Relaxed structures: CrMn2AlB4

In CrMn2AlB4, every Cr atom was replaced by Mo, Ta or W. Each began in the structure of CrMn2AlB4, and the atoms and the lattice relaxed within its symmetry.

CrMn2AlB4 (Pmmm), relaxed in PBEsol:
{"group": "Pmmm", "cell": {"a": 2.798, "b": 2.919, "c": 8.098}, "sites": [["Al", "1d", 0.5, 0, 0.5], ["B", "2s", 0.5, 0, 0.2216], ["B", "2t", 0.5, 0.5, 0.1076], ["Cr", "1a", 0, 0, 0], ["Mn", "2r", 0, 0.5, 0.3006]]}

CrMn2AlB4 (Pmmm), relaxed in HSE06:
{"group": "Pmmm", "cell": {"a": 2.792, "b": 2.896, "c": 8.061}, "sites": [["Al", "1d", 0.5, 0, 0.5], ["B", "2s", 0.5, 0, 0.2247], ["B", "2t", 0.5, 0.5, 0.1079], ["Cr", "1a", 0, 0, 0], ["Mn", "2r", 0, 0.5, 0.3049]]}

CrMn2AlB4 (Pmmm), relaxed in HSE12s:
{"group": "Pmmm", "cell": {"a": 2.789, "b": 2.881, "c": 8.046}, "sites": [["Al", "1d", 0.5, 0, 0.5], ["B", "2s", 0.5, 0, 0.2262], ["B", "2t", 0.5, 0.5, 0.1076], ["Cr", "1a", 0, 0, 0], ["Mn", "2r", 0, 0.5, 0.3048]]}

MoMn2AlB4 (Pmmm), spin-polarized, relaxed in PBEsol:
{"group": "Pmmm", "cell": {"a": 2.969, "b": 3.001, "c": 8.075}, "sites": [["Al", "1g", 0, 0.5, 0.5], ["B", "2r", 0, 0.5, 0.2306], ["B", "2t", 0.5, 0.5, 0.1161], ["Mn", "2s", 0.5, 0, 0.2974], ["Mo", "1a", 0, 0, 0]]}

TaMn2AlB4 (Pmmm), spin-polarized, relaxed in PBEsol:
{"group": "Pmmm", "cell": {"a": 2.979, "b": 3.066, "c": 8.039}, "sites": [["Al", "1g", 0, 0.5, 0.5], ["B", "2r", 0, 0.5, 0.2304], ["B", "2t", 0.5, 0.5, 0.1178], ["Mn", "2s", 0.5, 0, 0.3022], ["Ta", "1a", 0, 0, 0]]}

WMn2AlB4 (Pmmm), spin-polarized, relaxed in HSE06 (doubtful):
{"group": "Pmmm", "cell": {"a": 3.0, "b": 3.142, "c": 8.229}, "sites": [["Al", "1g", 0, 0.5, 0.5], ["B", "2r", 0, 0.5, 0.2217], ["B", "2t", 0.5, 0.5, 0.1119], ["Mn", "2s", 0.5, 0, 0.3073], ["W", "1a", 0, 0, 0]]}

WMn2AlB4 (Pmmm), spin-polarized, relaxed in HSE12s (doubtful):
{"group": "Pmmm", "cell": {"a": 3.041, "b": 3.302, "c": 8.199}, "sites": [["Al", "1g", 0, 0.5, 0.5], ["B", "2r", 0, 0.5, 0.2138], ["B", "2t", 0.5, 0.5, 0.1082], ["Mn", "2s", 0.5, 0, 0.3109], ["W", "1a", 0, 0, 0]]}

WMn2AlB4 (Pmmm), held on the lattice of CrMn2AlB4, spin-polarized, relaxed in r2SCAN:
{"group": "Pmmm", "cell": {"a": 2.81, "b": 2.922, "c": 8.074}, "sites": [["Al", "1d", 0.5, 0, 0.5], ["B", "2s", 0.5, 0, 0.2342], ["B", "2t", 0.5, 0.5, 0.1182], ["Mn", "2r", 0, 0.5, 0.3019], ["W", "1a", 0, 0, 0]]}

WMn2AlB4 (Pmmm), held on the lattice of CrMn2AlB4, spin-polarized, relaxed in PBEsol:
{"group": "Pmmm", "cell": {"a": 2.799, "b": 2.917, "c": 8.108}, "sites": [["Al", "1d", 0.5, 0, 0.5], ["B", "2s", 0.5, 0, 0.233], ["B", "2t", 0.5, 0.5, 0.1183], ["Mn", "2r", 0, 0.5, 0.3041], ["W", "1a", 0, 0, 0]]}
